Relaxed structures: P4/nmm BiOBr(001) on P4/nmm LaSF(001)

1 cell of BiOBr(001) on 1 of LaSF(001), with [010] along [100]; the film is strained by +2.9% and +2.9% in the plane and −3.7% along its normal. The learned potential PET-MAD placed the film on the substrate, for up to three pairs of terminations. DFT then relaxed up to 6 Å on each side of the interface, with the rest of the substrate held and the rest of the film rigid, and the same atoms of each slab alone.

The interface (6 Bi, 6 Br, 6 F, 6 La, 6 O and 6 S atoms), relaxed in r2SCAN+rVV10:
36
Lattice="4.0386 0 0 0 4.0386 0 0 0 56" pbc="T T F"
S 2.022 0.001 6.904
La 0.004 2.014 7.799
F 2.022 2.016 9.414
F 0.006 4.034 9.416
La 2.022 4.037 11.021
S 0 2.019 11.844
S 2.019 0 13.949
La 0 2.019 14.772
F 0 0 16.363
F 2.019 2.019 16.363
La 2.019 0 17.954
S 0 2.019 18.776
S 2.019 0 20.882
La 0 2.019 21.707
F 0 0.001 23.299
F 2.019 2.019 23.299
La 2.019 0.001 24.888
S 4.037 2.021 25.789
Br 2.015 0.002 28.056
Bi 4.031 2.023 29.463
O 4.034 0.003 30.667
O 2.014 2.024 30.668
Bi 2.01 0.006 31.871
Br 4.036 2.023 33.353
Br 2.017 0.003 35.811
Bi 4.036 2.023 37.301
O 4.036 0.003 38.503
O 2.017 2.023 38.503
Bi 2.017 0.003 39.705
Br 4.036 2.023 41.195
Br 2.017 0.003 43.653
Bi 4.022 2.021 45.139
O 4.03 0.002 46.34
O 2.01 2.028 46.339
Bi 2.002 0 47.534
Br 4.036 2.031 49.069

The strained slab of P4/nmm BiOBr(001) alone (6 Bi, 6 Br and 6 O atoms), relaxed in r2SCAN+rVV10:
18
Lattice="4.0386 0 0 0 4.0386 0 0 0 34.56" pbc="T T F"
Br 2.015 0.014 6.712
Bi 4.037 2.026 8.25
O 4.036 0.009 9.445
O 2.018 2.026 9.443
Bi 2.021 0.013 10.643
Br 4.036 2.026 12.132
Br 2.017 0.006 14.589
Bi 4.036 2.026 16.08
O 4.036 0.006 17.281
O 2.017 2.026 17.281
Bi 2.017 0.006 18.483
Br 4.036 2.026 19.974
Br 2.017 0.006 22.431
Bi 4.022 2.024 23.918
O 4.03 0.005 25.118
O 2.01 2.031 25.118
Bi 2.002 0.003 26.312
Br 4.036 2.034 27.848
